Relaxed crystal structures

AgInSeS (I212121), relaxed in r2SCAN:
{"group": "I2_12_12_1", "cell": {"a": 5.926, "b": 6.099, "c": 11.605}, "sites": [["Ag", "4c", 0, 0.25, 0.1068], ["In", "4c", 0, 0.25, 0.6244], ["Se", "4a", 0.7538, 0, 0.25], ["S", "4b", 0.25, 0.9791, 0]]}

YIn3S6 (P21/m), relaxed in r2SCAN:
{"group": "P2_1/m", "cell": {"a": 10.844, "b": 3.854, "c": 11.208, "beta": 111.92}, "sites": [["Y", "2e", 0.2017, 0.25, 0.0509], ["In", "2e", 0.334, 0.25, 0.4387], ["In", "2e", 0.5962, 0.25, 0.169], ["In", "2e", 0.9826, 0.25, 0.7044], ["S", "2e", 0.1051, 0.25, 0.4518], ["S", "2e", 0.2398, 0.25, 0.798], ["S", "2e", 0.5616, 0.25, 0.3961], ["S", "2e", 0.5894, 0.25, 0.9281], ["S", "2e", 0.7609, 0.25, 0.7448], ["S", "2e", 0.9631, 0.25, 0.1012]]}

In2Se3 (P61), relaxed in r2SCANh:
{"group": "P6_1", "cell": {"a": 7.252, "c": 19.602}, "sites": [["In", "6a", 0.0021, 0.3033, 0], ["In", "6a", 0.0138, 0.6647, 0.1374], ["Se", "6a", 0.0382, 0.6724, 0.3532], ["Se", "6a", 0.027, 0.6811, 0.0032], ["Se", "6a", 0.0671, 0.3391, 0.1439]]}

In2HfS3 (P21/m), relaxed in r2SCAN:
{"group": "P2_1/m", "cell": {"a": 9.107, "b": 3.698, "c": 9.215, "beta": 101.16}, "sites": [["In", "2e", -0.0158, 0.25, 0.1781], ["In", "2e", 0.7538, 0.25, 0.5445], ["Hf", "2e", 0.4127, 0.25, 0.825], ["S", "2e", 0.1578, 0.25, 0.6665], ["S", "2e", 0.4992, 0.25, 0.3238], ["S", "2e", 0.668, 0.25, 0.0101]]}

In3AsSe6 (P-1), relaxed in r2SCAN:
{"group": "P-1", "cell": {"a": 4.069, "b": 11.408, "c": 13.175, "alpha": 108.63, "beta": 93.03, "gamma": 100.43}, "sites": [["In", "2i", 0.0394, 0.1719, 0.1177], ["In", "2i", 0.2641, 0.6846, 0.2848], ["In", "2i", 0.3569, 0.6357, 0.6498], ["As", "2i", 0.1164, 0.0859, 0.7655], ["Se", "2i", 0.0495, 0.199, 0.3345], ["Se", "2i", 0.2527, 0.5482, 0.4068], ["Se", "2i", 0.2471, 0.9485, 0.0937], ["Se", "2i", 0.2687, 0.33, 0.8476], ["Se", "2i", 0.2868, 0.9229, 0.3785], ["Se", "2i", 0.3869, 0.6683, 0.8632]]}

In3AsSe6 (Cm), relaxed in r2SCAN:
{"group": "Cm", "cell": {"a": 20.049, "b": 4.018, "c": 6.937, "beta": 95.33}, "sites": [["In", "2a", 0.0685, 0, 0.356], ["In", "2a", 0.2707, 0, 0.7872], ["In", "2a", 0.773, 0, 0.2929], ["As", "2a", 0.561, 0, 0.8499], ["Se", "2a", -0.0053, 0, -0.0004], ["Se", "2a", 0.4971, 0, 0.5173], ["Se", "2a", 0.1449, 0, 0.7169], ["Se", "2a", 0.6472, 0, 0.2178], ["Se", "2a", 0.3331, 0, 0.137], ["Se", "2a", 0.8345, 0, 0.6412]]}
